Relaxed structures from a DFT study of the gas-phase protolysis TiI4 + (CH3)3CNH2 → Ti((CH3)3CNH)I3 + HI

They can include metastable forms and fragments. Learned potentials proposed many of the starting structures.

A free molecule (4 C, 10 H, 3 I, 1 N and 1 Ti atoms, singlet), relaxed in ωB97X-D3(BJ):
19
pbc="F F F"
Ti -1.911 0.758 -1.415
C 1.911 0.325 0.036
H 2.524 0.15 0.934
H 2.391 -0.198 -0.809
H 1.906 1.404 -0.181
C 0.482 -0.185 0.257
C 0.471 -1.697 0.513
H 1.045 -1.939 1.422
H -0.562 -2.055 0.644
H 0.922 -2.242 -0.332
C -0.168 0.558 1.425
H -0.162 1.644 1.252
H 0.385 0.351 2.353
H -1.21 0.232 1.571
N -0.292 0.075 -0.974
H 0.174 -0.302 -1.8
I -2.166 0.488 -3.911
I -3.693 -0.575 -0.205
I -2.048 3.206 -0.781

The reactants' complex (4 C, 11 H, 4 I, 1 N and 1 Ti atoms, singlet), relaxed in ωB97X-D3(BJ):
21
pbc="F F F"
Ti 1.948 -1.498 -0.321
I 2.834 -0.159 1.755
I 1.867 -3.691 0.937
I 4.075 -1.377 -1.64
I 0.449 -2.389 -2.283
C -0.509 1.741 0.958
H -0.294 2.639 0.355
H 0.273 1.632 1.724
H -1.471 1.901 1.47
C -0.591 0.494 0.076
C -1.659 0.67 -1.006
H -1.705 -0.214 -1.66
H -2.646 0.804 -0.539
H -1.452 1.56 -1.623
C -0.897 -0.741 0.929
H -0.959 -1.648 0.31
H -1.868 -0.613 1.431
H -0.136 -0.886 1.709
N 0.753 0.318 -0.615
H 1.369 1.08 -0.346
H 0.621 0.377 -1.621
